Relaxed structures: Fm-3m PbS(100) on P4/nmm SrHBr(001)

1 cell of PbS(100) on 1 of SrHBr(001), with [01-1] along [100]; the film is strained by +0.2% and +0.2% in the plane and +0.2% along its normal. The learned potential PET-MAD placed the film on the substrate, for up to three pairs of terminations. DFT then relaxed up to 6 Å on each side of the interface, with the rest of the substrate held and the rest of the film rigid, and the same atoms of each slab alone.

The interface (6 Br, 6 H, 8 Pb, 8 S and 6 Sr atoms), relaxed in r2SCAN+rVV10:
34
Lattice="4.2132 0 0 0 4.2132 0 0 0 57.6" pbc="T T F"
Br 2.106 0.003 7.085
Sr 0.001 2.108 8.361
H 0.002 0.003 9.699
H 2.102 2.108 9.698
Sr 2.1 0.002 11.048
Br 0 2.107 12.225
Br 2.107 0 14.421
Sr 0 2.107 15.583
H 0 0 16.945
H 2.107 2.107 16.945
Sr 2.107 0 18.306
Br 0 2.107 19.468
Br 2.107 0 21.664
Sr 0 2.106 22.821
H 2.107 2.106 24.166
H 0.001 4.212 24.166
Sr 2.107 4.212 25.522
Br 0.001 2.105 26.629
S 2.114 4.195 29.695
Pb 4.199 2.066 29.83
S 4.21 2.078 32.644
Pb 2.101 4.183 32.6
Pb 4.207 2.078 35.647
S 2.101 4.185 35.647
S 4.207 2.078 38.624
Pb 2.101 4.185 38.624
Pb 4.207 2.078 41.601
S 2.101 4.185 41.601
S 4.207 2.078 44.578
Pb 2.101 4.185 44.578
Pb 4.21 2.078 47.688
S 2.106 4.183 47.729
S 4.212 2.079 50.46
Pb 2.104 4.18 50.501

The strained slab of Fm-3m PbS(100) alone (8 Pb and 8 S atoms), relaxed in r2SCAN+rVV10:
16
Lattice="4.2132 0 0 0 4.2132 0 0 0 34.56" pbc="T T F"
Pb 4.19 2.063 6.893
S 2.12 4.191 6.935
S 0.002 2.076 9.665
Pb 2.103 4.184 9.704
Pb 4.205 2.076 12.813
S 2.098 4.183 12.813
S 4.205 2.076 15.79
Pb 2.098 4.183 15.79
Pb 4.205 2.076 18.767
S 2.098 4.183 18.767
S 4.205 2.076 21.744
Pb 2.098 4.183 21.744
Pb 4.208 2.076 24.854
S 2.104 4.181 24.895
S 4.21 2.077 27.626
Pb 2.101 4.178 27.667
